Relaxed crystal structures

LuSeF (Pnma), relaxed in r2SCAN+rVV10:
{"group": "Pnma", "cell": {"a": 9.696, "b": 4.006, "c": 6.174}, "sites": [["Lu", "4c", 0.0776, 0.25, 0.2352], ["Se", "4c", 0.8324, 0.25, 0.4651], ["F", "4c", 0.9691, 0.25, 0.9063]]}

LaAuO (Pnma), relaxed in r2SCAN+rVV10:
{"group": "Pnma", "cell": {"a": 7.677, "b": 4.353, "c": 6.849}, "sites": [["La", "4c", 0.1632, 0.25, 0.121], ["Au", "4c", 0.0188, 0.25, 0.6183], ["O", "4c", 0.859, 0.25, 0.062]]}

IrTeI (Pnma), relaxed in r2SCAN+rVV10:
{"group": "Pnma", "cell": {"a": 6.919, "b": 3.92, "c": 12.765}, "sites": [["Ir", "4c", 0.2577, 0.25, -0.0012], ["Te", "4c", 0.5794, 0.25, 0.1041], ["I", "4c", 0.9192, 0.25, 0.8821]]}

LuHTe (Pnma), relaxed in r2SCAN+rVV10:
{"group": "Pnma", "cell": {"a": 10.583, "b": 4.006, "c": 6.237}, "sites": [["Lu", "4c", 0.0705, 0.25, 0.2144], ["Te", "4c", 0.8319, 0.25, 0.4662], ["H", "4c", 0.9721, 0.25, 0.9158]]}

LuTeF (Pnma), relaxed in r2SCAN+rVV10:
{"group": "Pnma", "cell": {"a": 10.46, "b": 4.113, "c": 6.485}, "sites": [["Lu", "4c", 0.0693, 0.25, 0.2213], ["Te", "4c", 0.8296, 0.25, 0.4681], ["F", "4c", 0.9726, 0.25, 0.9087]]}

LuTeF (Cmcm), relaxed in r2SCAN+rVV10:
{"group": "Cmcm", "cell": {"a": 5.907, "b": 11.441, "c": 4.092}, "sites": [["Lu", "4c", 0, 0.1411, 0.25], ["Te", "4c", 0, 0.6564, 0.25], ["F", "4c", 0, 0.9425, 0.25]]}

LuTeF (P63/mmc), relaxed in r2SCAN+rVV10:
{"group": "P6_3/mmc", "cell": {"a": 4.074, "c": 19.1}, "sites": [["Lu", "2a", 0, 0, 0], ["Lu", "2c", "1/3", "2/3", 0.25], ["Te", "4f", "1/3", "2/3", 0.0934], ["F", "2b", 0, 0, 0.25], ["F", "2d", "1/3", "2/3", 0.75]]}
